Relaxed surfaces of Nb19Ge5 (P-3)

Miller indices refer to the conventional cell with roughly a = 7.3 Å, c = 8.9 Å. A slab's termination, or an adsorbate's site, needn't be the most stable one. Unless it was free, the lattice is the bulk crystal's, which may come from another functional.

A (10-10) slab (10 Ge and 38 Nb atoms), relaxed in r2SCAN:
48
Lattice="7.3076 0 0 0 8.9313 0 0 0 26.4615" pbc="T T F"
Nb 2.632 3.845 7.696
Nb 4.766 8.208 7.679
Nb 1.813 0.602 8.034
Ge 7.288 2.97 8.045
Nb 5.375 5.02 7.974
Ge 0.044 7.349 8.1
Nb 2.878 6.674 8.504
Nb 4.505 2.353 8.555
Nb 6.425 0.731 9.425
Nb 0.962 5.21 9.562
Nb 1.814 2.249 9.997
Nb 3.662 0.01 10.073
Nb 5.521 6.603 10.071
Ge 3.659 4.474 10.176
Nb 6.364 3.728 10.582
Nb 0.902 8.175 10.643
Nb 2.72 6.668 11.628
Nb 4.57 2.232 11.67
Ge 7.293 1.478 12.176
Nb 1.793 3.673 12.189
Ge 0.018 5.906 12.187
Nb 5.518 8.173 12.165
Nb 2.727 0.787 12.741
Nb 4.594 5.225 12.726
Nb 6.368 3.706 13.736
Nb 0.927 8.144 13.721
Nb 5.443 0.759 14.296
Ge 3.636 3.025 14.275
Nb 1.861 5.258 14.272
Ge 3.668 7.453 14.285
Nb 0.934 2.263 14.834
Nb 6.391 6.699 14.791
Nb 2.752 0.756 15.819
Nb 4.598 5.203 15.88
Ge 7.303 4.458 16.286
Nb 5.441 2.328 16.39
Nb 7.299 8.921 16.389
Nb 1.84 6.682 16.465
Nb 2.692 3.721 16.9
Nb 4.536 8.2 17.037
Nb 6.457 6.578 17.907
Nb 0.776 2.258 17.958
Ge 3.61 1.582 18.361
Ge 3.674 5.962 18.416
Nb 1.841 8.33 18.428
Nb 5.586 3.911 18.487
Nb 6.195 0.723 18.782
Nb 1.022 5.086 18.766

A (0001) slab (10 Ge and 38 Nb atoms), relaxed in r2SCAN with the first 24 atoms held:
48
Lattice="7.3076 0 0 -3.6538 6.3286 0 0 0 31.8861" pbc="T T F"
Nb 0 0 11.856
Nb 2.773 0.551 12.636
Nb 5.444 2.126 12.636
Nb 2.744 3.652 12.636
Ge 0 4.219 13.356
Nb 5.466 0.034 14.118
Nb 0.95 1.578 14.118
Nb 4.546 4.716 14.118
Ge 3.654 2.11 14.885
Nb -0.935 2.624 15.565
Nb 1.849 4.206 15.565
Nb -0.913 5.826 15.565
Ge 0 0 16.321
Nb 4.567 0.502 17.078
Nb 1.805 2.122 17.078
Nb 4.589 3.704 17.078
Ge 0 4.219 17.757
Nb -0.892 1.612 18.524
Nb 2.704 4.75 18.524
Nb -1.812 6.295 18.524
Ge 3.654 2.11 19.287
Nb 0.909 2.676 20.007
Nb -1.791 4.203 20.007
Nb 0.881 5.778 20.007
Ge 0 0 7.687
Nb 4.369 0.49 8.259
Nb 1.893 2.3 8.259
Nb 4.699 3.539 8.259
Ge 0 4.219 8.95
Nb 1.909 0.05 9.586
Nb 6.31 1.628 9.586
Nb 2.743 4.65 9.586
Ge 3.654 2.11 10.436
Nb 0.925 2.63 11.059
Nb -1.839 4.212 11.059
Nb 0.913 5.815 11.059
Nb 0 0 20.797
Nb 2.763 0.514 21.603
Nb 5.481 2.136 21.603
Nb 2.717 3.678 21.603
Ge 0 4.219 22.155
Nb 0.873 1.665 23.029
Nb -2.648 4.74 23.029
Nb 1.775 6.252 23.029
Ge 3.654 2.11 23.75
Nb -1.047 2.939 24.348
Nb 1.632 3.952 24.348
Nb -0.585 5.765 24.348

A (01-11) slab (20 Ge and 76 Nb atoms), relaxed in r2SCAN:
96
Lattice="11.5399 0 0 4.6275 13.8632 0 0 0 25.1355" pbc="T T F"
Nb 7.63 8.257 7.533
Nb 5.337 1.341 7.627
Ge 10.322 8.003 7.67
Nb 6.687 11.059 8.045
Nb 4.389 4.164 8.083
Nb 2.518 1.892 8.324
Nb 9.252 5.503 8.301
Nb 4.763 8.825 8.335
Ge 13.884 10.818 8.433
Nb 11.579 12.252 8.414
Ge 11.493 3.968 8.45
Nb 9.196 10.407 8.739
Nb 6.864 3.546 8.788
Nb 8.779 13.452 9.047
Nb 6.432 6.523 9.055
Nb 12.198 6.638 9.065
Ge 5.827 13.452 9.248
Nb 14.561 13.546 9.18
Ge 3.458 6.533 9.268
Nb 11.537 9.622 9.54
Nb 9.227 2.744 9.622
Nb 7.021 0.487 9.873
Nb 2.285 3.988 9.884
Nb 4.621 10.924 9.899
Nb 4.664 2.271 10.106
Nb 9.271 7.412 10.077
Nb 6.971 9.197 10.072
Nb 11.526 1.921 10.365
Nb 13.86 8.849 10.402
Nb 13.279 12.046 10.828
Nb 5.21 5.025 10.875
Ge 8.097 4.987 10.898
Nb 10.962 5.127 10.856
Nb 7.55 11.946 10.864
Ge 10.424 11.917 10.901
Nb 2.3 1.14 11.313
Nb 4.619 8.073 11.302
Ge 9.285 0.77 11.707
Nb 7.023 2.477 11.682
Nb 2.312 5.925 11.723
Ge 11.623 7.699 11.693
Nb 9.326 9.416 11.695
Nb 4.624 12.867 11.713
Nb 4.606 0.309 12.147
Nb 6.897 7.263 12.152
Nb 9.87 3.41 12.532
Nb 12.229 10.346 12.539
Nb 3.967 3.508 12.597
Ge 12.687 3.46 12.565
Ge 3.509 10.393 12.571
Nb 6.327 10.443 12.603
Nb 9.299 6.59 12.983
Nb 11.59 13.545 12.989
Nb 11.572 0.986 13.422
Nb 6.87 4.437 13.441
Ge 4.574 6.155 13.442
Nb 13.884 7.928 13.413
Ge 6.911 13.084 13.428
Nb 9.173 11.377 13.453
Nb 11.577 5.781 13.834
Nb 13.897 12.713 13.822
Ge 5.772 1.937 14.235
Ge 8.099 8.867 14.238
Nb 2.917 1.808 14.308
Nb 8.646 1.907 14.272
Nb 5.234 8.727 14.28
Nb 10.987 8.829 14.261
Nb 2.336 5.005 14.733
Nb 4.67 11.933 14.77
Nb 11.532 11.583 15.029
Nb 9.225 4.657 15.064
Nb 6.926 6.441 15.058
Nb 11.575 2.93 15.237
Nb 13.911 9.866 15.251
Nb 9.176 13.366 15.263
Nb 6.969 11.109 15.513
Nb 4.659 4.231 15.595
Ge 10.369 0.402 15.887
Ge 12.738 7.321 15.867
Nb 1.635 0.308 15.956
Nb 7.418 0.401 16.089
Nb 3.999 7.216 16.071
Nb 9.764 7.33 16.08
Nb 9.332 10.308 16.348
Nb 7 3.446 16.396
Nb 4.617 1.602 16.721
Ge 2.313 3.036 16.702
Ge 4.703 9.886 16.685
Nb 11.433 5.029 16.801
Nb 6.944 8.35 16.834
Nb 13.678 11.962 16.811
Nb 9.509 2.795 17.091
Nb 11.808 9.69 17.053
Ge 5.875 5.851 17.466
Nb 10.86 12.513 17.509
Nb 8.566 5.597 17.602

A (10-11) slab (10 Ge and 38 Nb atoms), relaxed in r2SCAN with the first 24 atoms held:
48
Lattice="7.3076 0 0 3.6538 10.9461 0 0 0 23.8659" pbc="T T F"
Nb 5.459 1.829 9.965
Nb 1.863 5.422 9.961
Nb 5.466 9.153 9.958
Nb 2.762 2.714 11.218
Nb 4.563 4.539 11.206
Nb 10.048 10.023 11.232
Nb 0.913 0.892 11.287
Ge 7.308 3.624 11.253
Nb 6.398 6.376 11.312
Ge 3.654 7.292 11.266
Nb 8.199 8.201 11.301
Ge 7.308 10.931 11.259
Nb 5.496 1.763 12.561
Nb 9.098 5.494 12.558
Nb 5.502 9.087 12.554
Nb 2.704 0.87 13.821
Nb 8.189 2.674 13.84
Nb 3.654 3.628 13.841
Nb 6.426 4.583 13.843
Nb 10.026 8.172 13.844
Nb 8.243 10.031 13.838
Ge 3.654 10.883 13.811
Nb 4.604 6.387 13.861
Ge 7.308 7.32 13.872
Nb 5.509 1.826 7.512
Nb 8.988 5.367 7.505
Nb 5.596 9.156 7.498
Ge 3.649 3.603 8.598
Nb 7.314 7.288 8.627
Ge 0.012 0.024 8.653
Nb 6.376 4.5 8.74
Nb 2.769 0.858 8.761
Nb 8.207 2.765 8.778
Nb 4.513 6.379 8.766
Nb 2.797 8.206 8.773
Nb 8.241 10.074 8.76
Nb 5.528 1.744 15.347
Nb 5.48 9.103 15.33
Nb 9.096 5.518 15.356
Nb 0.928 0.864 16.268
Nb 2.767 2.727 16.303
Ge 7.311 3.633 16.328
Nb 4.54 4.535 16.322
Nb 6.373 6.39 16.292
Nb 8.192 8.187 16.312
Nb 10.081 10.028 16.279
Ge 7.317 10.92 16.333
Ge 3.639 7.296 16.352

A (3-2-12) slab (25 Ge and 95 Nb atoms), relaxed in r2SCAN:
120
Lattice="11.5399 0 0 2.2848 16.975 0 0 0 24.3501" pbc="T T F"
Nb 9.174 5.289 7.65
Nb 2.473 3.993 7.669
Nb 7.067 9.737 7.701
Nb 2.281 10.899 7.695
Nb 11.713 15.463 7.68
Nb 6.967 16.54 7.667
Nb 7.307 0.978 7.999
Nb 1.631 1.204 8.002
Nb 6.77 3.83 7.993
Nb 11.827 6.654 8.007
Nb 6.215 6.825 8.001
Ge 11.45 9.426 8.005
Nb 4.958 12.331 8.021
Nb 10.816 12.297 8.011
Ge 10.361 1.037 8.1
Ge 3.41 6.63 8.089
Ge 8.026 12.334 8.12
Ge 4.593 15.105 8.078
Nb 11.656 3.628 8.539
Nb 9.25 14.952 8.513
Nb 4.51 1.964 8.607
Nb 9.133 7.648 8.563
Nb 4.728 9.272 8.561
Nb 2.331 13.315 8.56
Nb 2.291 15.814 9.442
Nb 9.247 3.11 9.542
Nb 4.583 4.456 9.538
Nb 2.288 8.757 9.481
Nb 9.2 10.111 9.488
Nb 6.925 14.414 9.57
Nb 2.876 0.062 10.003
Nb 8.608 0.073 10.044
Nb 1.665 5.626 9.999
Nb 7.45 5.712 10.021
Nb 6.279 11.321 10.039
Nb 12.075 11.265 9.982
Nb 11.507 14.127 10.026
Ge 5.758 0 10.164
Ge 2.289 2.827 10.159
Ge 10.334 5.644 10.15
Ge 6.938 8.518 10.159
Ge 3.43 11.3 10.157
Nb 6.92 2.564 10.548
Nb 11.51 8.19 10.541
Nb 11.567 1.18 10.617
Nb 4.66 6.854 10.605
Nb 4.586 13.859 10.584
Nb 9.192 12.466 10.66
Nb 11.515 3.537 11.611
Nb 4.609 9.198 11.606
Nb 2.276 13.458 11.645
Nb 9.149 14.834 11.618
Nb 4.583 2.151 11.651
Nb 9.21 7.772 11.651
Nb 12.126 16.052 12.138
Ge 9.244 1.888 12.175
Nb 2.905 4.735 12.157
Ge 5.757 4.729 12.188
Nb 8.596 4.666 12.163
Nb 2.285 7.537 12.175
Nb 1.664 10.34 12.193
Ge 10.352 10.346 12.162
Nb 7.513 10.409 12.187
Ge 6.866 13.186 12.175
Ge 3.427 16.025 12.175
Nb 6.269 15.998 12.212
Nb 6.961 0.241 12.732
Nb 2.293 1.617 12.705
Nb 11.501 5.877 12.744
Nb 6.9 7.302 12.7
Nb 4.595 11.538 12.739
Nb 11.526 12.924 12.699
Nb 6.917 2.609 13.69
Nb 11.45 8.221 13.745
Nb 4.543 13.895 13.733
Nb 11.523 1.216 13.766
Nb 4.599 6.885 13.809
Nb 9.19 12.51 13.802
Ge 1.139 3.775 14.193
Ge 9.172 6.557 14.191
Ge 5.775 9.431 14.2
Ge 2.281 12.248 14.191
Ge 10.351 15.074 14.186
Nb 4.603 0.948 14.324
Nb 9.831 3.754 14.311
Nb 8.659 9.363 14.33
Nb 7.502 15.002 14.306
Nb 13.234 15.013 14.347
Nb 4.035 3.81 14.368
Nb 2.905 9.449 14.351
Nb 9.184 0.661 14.78
Nb 11.526 10.619 14.812
Nb 6.862 11.965 14.808
Nb 6.909 4.963 14.862
Nb 2.282 6.318 14.869
Nb 4.563 16.236 14.909
Nb 11.6 13.11 15.743
Nb 6.859 0.123 15.837
Nb 2.239 1.76 15.79
Nb 11.382 5.803 15.789
Nb 6.976 7.427 15.787
Nb 4.454 11.447 15.811
Ge 8.084 2.741 16.23
Nb 11.152 2.744 16.33
Nb 5.294 2.778 16.339
Ge 4.66 5.649 16.345
Nb 9.895 8.249 16.349
Ge 1.159 8.445 16.261
Nb 4.283 8.421 16.343
Nb 2.939 13.871 16.348
Ge 5.749 14.038 16.25
Ge 13.801 16.945 16.272
Nb 9.34 11.245 16.357
Nb 8.803 14.097 16.351
Nb 9.043 5.338 16.65
Nb 2.288 4.176 16.655
Nb 6.936 9.786 16.7
Nb 2.097 11.082 16.681
Nb 11.428 15.509 16.683
Nb 6.681 16.587 16.67

A (10-14) slab (25 Ge and 95 Nb atoms), relaxed in r2SCAN:
120
Lattice="7.3076 0 0 0 26.8436 0 0 0 24.3311" pbc="T T F"
Nb 4.66 2.149 7.602
Nb 2.574 6.601 7.693
Nb 4.674 11.043 7.698
Nb 2.624 15.501 7.66
Nb 4.7 20.002 7.691
Nb 2.517 24.522 7.666
Nb 1.944 0.93 7.971
Nb 7.285 3.065 7.995
Nb 5.381 5.449 8.005
Nb 1.936 9.909 8.022
Nb 5.345 14.381 7.992
Nb 1.902 18.838 7.99
Ge 0.014 20.9 7.989
Nb 5.484 23.227 8.006
Ge 7.271 7.504 8.107
Ge 0.007 11.954 8.114
Ge 7.298 16.421 8.082
Ge 7.246 25.429 8.087
Nb 2.815 21.509 8.548
Nb 4.435 26.134 8.492
Nb 2.901 3.717 8.594
Nb 4.417 8.147 8.558
Nb 2.878 12.607 8.554
Nb 4.421 17.07 8.551
Nb 0.892 23.109 9.422
Nb 0.942 5.199 9.517
Nb 6.328 9.679 9.54
Nb 0.958 14.166 9.517
Nb 6.374 18.637 9.464
Nb 6.354 0.73 9.56
Nb 5.464 3.783 10.006
Nb 1.835 8.221 10.012
Nb 5.426 12.696 9.994
Nb 1.857 17.142 10.006
Nb 5.512 21.593 9.978
Nb 3.661 23.852 10.033
Nb 1.815 26.18 10.044
Ge 3.673 1.515 10.138
Ge 3.623 14.869 10.128
Ge 3.664 19.36 10.142
Ge 3.636 5.98 10.165
Ge 3.654 10.416 10.177
Nb 0.934 2.203 10.521
Nb 0.942 20.103 10.537
Nb 6.365 6.66 10.612
Nb 0.943 11.11 10.598
Nb 6.327 15.586 10.576
Nb 6.421 24.594 10.646
Nb 2.732 3.744 11.639
Nb 4.576 8.197 11.63
Nb 2.714 12.681 11.629
Nb 4.546 17.111 11.592
Nb 4.62 26.131 11.589
Nb 2.73 21.608 11.652
Ge 7.287 8.906 12.144
Nb 1.776 15.617 12.135
Nb 1.804 24.598 12.142
Ge 0.02 0.008 12.187
Nb 5.54 2.221 12.156
Ge 0 4.457 12.166
Nb 1.768 6.693 12.175
Nb 5.504 11.161 12.19
Ge 7.292 13.399 12.166
Nb 0 17.879 12.166
Nb 5.531 20.142 12.196
Ge 0.015 22.359 12.165
Nb 2.732 0.717 12.701
Nb 4.576 5.171 12.693
Nb 2.688 9.627 12.742
Nb 4.578 14.15 12.679
Nb 2.762 18.647 12.739
Nb 4.594 23.077 12.703
Nb 0.942 2.255 13.719
Nb 0.886 11.165 13.686
Nb 6.364 24.648 13.733
Nb 6.373 6.712 13.81
Nb 6.366 15.655 13.795
Nb 0.981 20.172 13.756
Ge 3.671 2.935 14.166
Ge 3.634 7.4 14.193
Ge 3.644 16.398 14.189
Ge 3.685 20.89 14.203
Ge 3.653 25.342 14.154
Nb 5.472 0.694 14.319
Nb 1.843 5.132 14.325
Nb 5.493 9.578 14.287
Nb 3.647 11.906 14.298
Nb 5.45 18.617 14.325
Nb 1.881 23.062 14.337
Nb 1.795 14.166 14.353
Nb 6.366 3.715 14.814
Nb 0.954 8.184 14.772
Nb 6.35 21.592 14.814
Nb 0.98 26.079 14.791
Nb 6.415 12.649 14.909
Nb 0.933 17.121 14.867
Nb 4.407 5.198 15.738
Nb 2.891 0.768 15.773
Nb 2.872 9.625 15.839
Nb 4.493 14.249 15.783
Nb 2.886 18.688 15.78
Nb 4.43 23.152 15.777
Ge 0.037 1.41 16.224
Ge 0.062 10.329 16.244
Ge 0.009 19.338 16.249
Ge 7.301 23.805 16.217
Nb 1.927 3.466 16.326
Nb 0.022 5.85 16.336
Nb 1.823 12.531 16.325
Ge 7.293 14.859 16.342
Nb 5.406 16.921 16.341
Nb 1.963 21.377 16.339
Nb 5.371 25.849 16.309
Nb 5.364 7.984 16.36
Nb 4.734 2.314 16.638
Nb 2.608 15.756 16.64
Nb 2.634 24.715 16.634
Nb 2.648 6.766 16.729
Nb 4.791 11.236 16.665
Nb 4.684 20.257 16.671

A (12-32) slab (25 Ge and 95 Nb atoms), relaxed in r2SCAN:
120
Lattice="11.5399 0 0 2.2848 16.975 0 0 0 24.3439" pbc="T T F"
Nb 1.027 2.544 7.643
Nb 5.79 1.381 7.691
Nb 10.498 7.004 7.66
Nb 5.613 8.203 7.689
Nb 3.415 12.693 7.676
Nb 10.183 13.937 7.674
Nb 1.797 5.394 7.979
Ge 4.588 5.6 8.048
Nb 7.552 5.554 8.015
Nb 6.464 11.117 7.993
Ge 9.274 11.313 8.011
Nb 12.382 11.27 7.999
Nb 11.057 16.832 8.033
Nb 2.372 16.891 8.017
Nb 5.425 16.936 7.998
Ge 8.143 2.817 8.112
Ge 1.258 8.462 8.076
Ge 5.807 14.154 8.102
Nb 10.472 4.525 8.492
Nb 7.943 8.723 8.528
Nb 3.533 10.304 8.544
Nb 3.36 2.976 8.577
Nb 12.566 14.279 8.614
Nb 8.106 15.962 8.573
Nb 10.407 9.198 9.396
Nb 5.751 3.526 9.504
Nb 3.501 7.817 9.511
Nb 8.131 13.473 9.479
Nb 3.44 14.841 9.547
Nb 10.399 2.147 9.591
Nb 1.8 0.933 10.04
Nb 7.53 0.904 10.039
Nb 6.313 6.572 9.987
Nb 9.219 6.588 10.019
Nb 12.198 6.555 10.018
Nb 5.174 12.238 10.002
Nb 10.999 12.276 9.972
Ge 5.757 9.433 10.145
Ge 4.64 0.99 10.154
Ge 1.156 3.735 10.159
Ge 2.3 12.261 10.154
Ge 10.375 15.089 10.164
Nb 8.038 11.074 10.515
Nb 3.398 5.419 10.589
Nb 12.685 9.709 10.575
Nb 5.76 15.401 10.622
Nb 12.651 16.743 10.573
Nb 8.054 3.99 10.666
Nb 10.389 4.42 11.61
Nb 8.085 8.737 11.638
Nb 3.46 10.146 11.604
Nb 12.711 14.376 11.645
Nb 8.061 15.818 11.613
Nb 3.491 3.059 11.66
Ge 2.334 7.579 12.13
Nb 10.986 7.588 12.121
Ge 10.389 10.379 12.129
Nb 0.554 1.849 12.222
Nb 6.365 1.929 12.178
Ge 9.206 1.859 12.214
Ge 5.77 4.719 12.172
Nb 5.174 7.509 12.166
Nb 4.047 13.244 12.164
Nb 6.912 13.206 12.172
Nb 9.778 13.168 12.18
Ge 3.435 16.034 12.214
Nb 3.454 0.701 12.706
Nb 1.151 5.018 12.734
Nb 8.049 6.379 12.684
Nb 5.764 10.594 12.731
Nb 12.653 12.037 12.699
Nb 10.364 16.266 12.74
Nb 3.486 5.448 13.678
Nb 8.064 11.011 13.722
Nb 8.142 4.019 13.754
Nb 12.713 9.669 13.771
Nb 5.786 15.339 13.829
Nb 12.679 16.704 13.769
Ge 5.782 0.004 14.199
Ge 10.384 5.702 14.184
Ge 6.899 8.448 14.19
Ge 3.45 11.324 14.18
Ge 11.524 14.152 14.19
Nb 2.321 2.849 14.325
Nb 10.881 2.882 14.326
Nb 4.01 8.534 14.305
Nb 9.74 8.504 14.304
Nb 8.65 14.175 14.342
Nb 5.227 2.866 14.356
Nb 2.826 14.137 14.372
Nb 8.038 1.62 14.833
Nb 5.789 5.911 14.84
Nb 1.141 7.291 14.753
Nb 10.385 11.572 14.797
Nb 1.133 0.239 14.948
Nb 5.694 12.94 14.865
Nb 12.799 12.134 15.73
Nb 3.597 0.715 15.816
Nb 8.179 6.461 15.767
Nb 5.719 10.451 15.771
Nb 10.291 16.108 15.8
Nb 1.068 4.913 15.852
Ge 3.396 6.62 16.232
Ge 8.018 12.259 16.242
Ge 10.282 0.976 16.268
Ge 6.951 3.838 16.296
Nb 3.988 3.884 16.329
Nb 8.4 9.476 16.346
Nb 11.453 9.521 16.327
Nb 2.768 9.58 16.311
Ge 4.551 15.1 16.333
Nb 12.983 15.143 16.345
Nb 9.743 4.043 16.365
Nb 7.361 15.296 16.351
Nb 5.927 1.235 16.655
Nb 1.042 2.434 16.684
Nb 10.513 6.894 16.701
Nb 5.75 8.056 16.653
Nb 3.642 12.475 16.67
Nb 10.409 13.719 16.668

A (10-12) slab (15 Ge and 57 Nb atoms), relaxed in r2SCAN with the first 29 atoms held:
72
Lattice="7.3076 0 0 0 15.491 0 0 0 26.6846" pbc="T T F"
Nb 6.398 3.412 11.399
Nb 4.589 11.187 11.35
Ge 0 11.999 11.609
Ge 3.654 4.291 11.661
Nb 2.704 12.875 11.929
Nb 0.892 5.136 11.997
Nb 1.791 2.165 12.279
Nb 1.805 9.894 12.262
Nb 2.741 6.878 12.539
Nb 0.881 14.57 12.548
Ge 0 7.724 12.868
Nb 3.654 15.469 12.868
Nb 6.426 0.878 13.188
Nb 4.567 8.57 13.196
Nb 5.502 5.554 13.473
Nb 5.517 13.283 13.456
Nb 6.416 10.311 13.738
Nb 4.604 2.573 13.806
Ge 0 3.449 14.127
Ge 3.654 11.157 14.075
Nb 0.909 12.036 14.336
Nb 2.718 4.261 14.385
Nb 1.812 1.31 14.697
Nb 1.842 8.967 14.687
Nb 0.935 6.016 14.999
Nb 2.744 13.732 15.048
Ge 3.654 6.828 15.257
Ge 0 14.611 15.31
Nb 6.357 7.704 15.578
Nb 2.041 3.949 7.549
Nb 1.126 0.915 8.003
Ge 3.748 1.824 8.024
Nb 6.483 2.487 8.414
Nb 5.572 15.309 8.594
Nb 5.546 7.294 8.706
Nb 4.581 4.27 9.039
Nb 0.024 5.193 9.13
Nb 6.292 11.877 9.123
Ge 3.656 12.944 9.311
Nb 2.793 6.007 9.635
Nb 0.753 13.71 9.569
Nb 1.858 3.005 9.798
Nb 1.683 10.938 9.777
Nb 2.727 15.469 10.036
Nb 0.928 7.753 10.184
Ge 0.009 0.854 10.521
Ge 3.644 8.614 10.457
Nb 4.596 1.684 10.708
Nb 6.418 9.434 10.767
Nb 5.503 6.477 11.011
Nb 5.524 14.174 10.962
Nb 4.536 15.48 15.704
Nb 5.454 12.488 15.982
Nb 6.468 1.708 16.131
Nb 5.492 4.648 16.107
Nb 4.542 9.403 16.117
Ge 3.638 2.567 16.473
Nb 0.019 10.296 16.485
Nb 0.923 3.4 16.748
Nb 2.761 11.184 16.921
Nb 1.709 0.228 17.156
Nb 2.793 5.136 17.273
Nb 1.899 7.999 17.263
Nb 0.849 12.955 17.366
Ge 0.051 5.991 17.639
Ge 3.629 13.701 17.728
Nb 6.26 14.679 17.778
Nb 4.653 6.865 17.861
Nb 5.466 11.438 18.3
Nb 6.486 8.595 18.507
Ge 3.781 9.323 18.779
Nb 1.16 10.272 18.931

A (11-20) slab (15 Ge and 57 Nb atoms), relaxed in r2SCAN with the first 24 atoms held:
72
Lattice="8.9313 0 0 0 12.6571 0 0 0 24.8602" pbc="T T F"
Nb 8.151 0.551 11.044
Nb 8.151 3.652 11.072
Nb 2.262 4.75 11.113
Nb 2.262 7.941 11.054
Nb 5.222 8.953 11.098
Nb 5.222 12.155 11.076
Nb 3.709 2.122 12.011
Nb 5.222 4.206 11.968
Nb 6.669 6.362 12.005
Nb 8.151 8.454 12.026
Nb 0.78 10.531 11.953
Nb 2.262 12.623 11.974
Nb 6.669 1.578 12.866
Nb 0.78 2.676 12.907
Nb 0.78 5.778 12.935
Nb 3.709 6.831 12.903
Nb 3.709 10.033 12.881
Nb 6.669 11.045 12.925
Nb 0 0 13.816
Ge 4.466 0 13.816
Ge 3.03 4.219 13.816
Ge 7.431 4.219 13.816
Ge 1.5 8.438 13.816
Ge 5.902 8.438 13.816
Nb 2.031 1.791 7.603
Nb 5.411 2.545 7.578
Nb 5.023 5.987 7.577
Nb 8.3 6.774 7.601
Nb 7.974 10.161 7.589
Nb 2.45 10.985 7.591
Nb 6.672 0.019 8.492
Nb 8.152 2.116 8.515
Nb 0.767 4.181 8.469
Nb 2.291 6.288 8.465
Nb 3.703 8.452 8.509
Nb 5.213 10.551 8.483
Nb 3.672 0.572 9.076
Nb 3.735 3.644 9.136
Nb 6.589 4.726 9.118
Nb 6.685 7.933 9.099
Nb 0.731 9.078 9.119
Nb 0.798 12.106 9.116
Ge 1.51 2.103 10.24
Ge 5.898 2.115 10.21
Ge 4.478 6.316 10.218
Nb 8.922 6.339 10.174
Ge 3.001 10.578 10.202
Ge 7.45 10.555 10.228
Nb 2.341 1.56 14.645
Nb 5.131 2.687 14.684
Nb 5.283 5.76 14.672
Nb 8.116 6.898 14.742
Nb 8.233 9.928 14.658
Nb 2.187 11.124 14.686
Nb 0.758 4.202 15.585
Nb 2.258 6.315 15.596
Nb 6.669 0.036 15.69
Nb 8.147 2.108 15.709
Nb 3.721 8.465 15.684
Nb 5.207 10.54 15.655
Nb 3.812 0.449 16.603
Nb 3.616 3.791 16.607
Nb 6.76 4.703 16.591
Nb 6.588 7.976 16.606
Nb 0.82 8.935 16.588
Nb 0.683 12.171 16.63
Ge 1.613 2.031 17.167
Ge 5.803 2.21 17.211
Ge 4.562 6.271 17.203
Ge 7.544 10.468 17.198
Ge 2.879 10.626 17.227
Nb 0 6.351 17.281

A (20-21) slab (20 Ge and 76 Nb atoms), relaxed in r2SCAN with the first 41 atoms held:
96
Lattice="7.3076 0 0 3.6538 18.9505 0 0 0 28.2544" pbc="T T F"
Ge 3.654 17.547 11.623
Nb 6.426 7.224 11.857
Nb 5.459 11.936 11.859
Nb 6.398 16.678 11.917
Nb 3.654 6.305 12.116
Nb 4.563 14.882 12.315
Nb 1.849 0.674 12.372
Nb 8.189 5.386 12.375
Ge 7.308 14.014 12.609
Nb 2.704 3.645 12.848
Nb 1.812 8.449 12.84
Nb 2.762 13.129 12.823
Ge 7.308 2.745 13.093
Nb 4.589 1.932 13.351
Nb 8.221 11.395 13.386
Nb 9.098 16.169 13.355
Ge 3.654 10.514 13.607
Nb 6.394 9.634 13.828
Nb 6.372 0.146 13.863
Nb 5.517 4.86 13.859
Ge 7.308 18.284 14.122
Nb 4.546 7.899 14.391
Nb 5.496 12.58 14.375
Nb 4.604 17.383 14.366
Ge 7.308 7.015 14.605
Nb 1.805 1.404 14.842
Nb 6.426 15.643 14.84
Nb 2.744 6.146 14.899
Nb 3.654 14.724 15.099
Nb 0.909 4.35 15.298
Nb 1.849 9.093 15.355
Nb 8.189 13.805 15.357
Ge 3.654 3.482 15.592
Nb 6.416 2.597 15.806
Nb 2.704 12.064 15.831
Nb 9.119 16.867 15.822
Ge 7.308 11.163 16.075
Nb 5.444 5.637 16.338
Nb 4.589 10.351 16.334
Nb 4.567 0.863 16.369
Ge 3.654 18.933 16.59
Nb 5.247 18.129 7.543
Ge 7.221 1.293 8.2
Nb 2.544 2.213 8.203
Nb 4.473 0.591 8.507
Nb 8.933 14.656 8.497
Nb 5.375 3.259 8.862
Nb 7.251 16.799 9.03
Nb 10.026 17.719 8.999
Nb 5.539 11.239 9.506
Nb 4.491 15.953 9.476
Nb 4.734 6.521 9.629
Ge 7.334 5.509 9.743
Nb 2.889 4.714 9.861
Nb 5.456 18.932 9.853
Nb 6.353 14.152 9.951
Ge 3.636 13.259 10.055
Nb 0.951 2.967 10.365
Nb 1.915 7.564 10.353
Nb 8.214 12.504 10.467
Ge 3.648 2.069 10.722
Nb 9.128 15.397 10.814
Nb 6.346 1.225 10.86
Nb 2.776 10.672 10.947
Ge 7.341 9.86 11.12
Nb 5.497 4.122 11.328
Nb 4.585 9.006 11.367
Nb 8.213 18.394 11.401
Nb 6.374 8.574 16.805
Nb 6.409 18.009 16.859
Ge 3.655 7.742 17.049
Nb 5.511 13.317 17.07
Nb 8.248 6.879 17.327
Nb 4.492 16.312 17.335
Nb 1.832 2.027 17.4
Ge 7.358 15.419 17.52
Nb 2.748 5.116 17.74
Nb 10.07 14.55 17.786
Nb 7.273 4.215 18.021
Nb 9.111 9.882 17.993
Nb 8.213 12.759 18.176
Nb 4.539 3.283 18.411
Nb 9.281 17.662 18.379
Ge 3.641 11.889 18.494
Nb 6.458 1.472 18.745
Nb 6.403 11.014 18.671
Ge 3.693 0.7 19.018
Nb 5.4 6.457 18.954
Nb 4.699 18.655 19.053
Nb 4.517 9.291 19.172
Ge 7.252 8.433 19.474
Nb 2.647 7.548 19.62
Nb 1.816 2.996 19.768
Nb 8.108 5.759 20.176
Ge 3.536 5.044 20.393
Nb 6.138 4.077 20.476
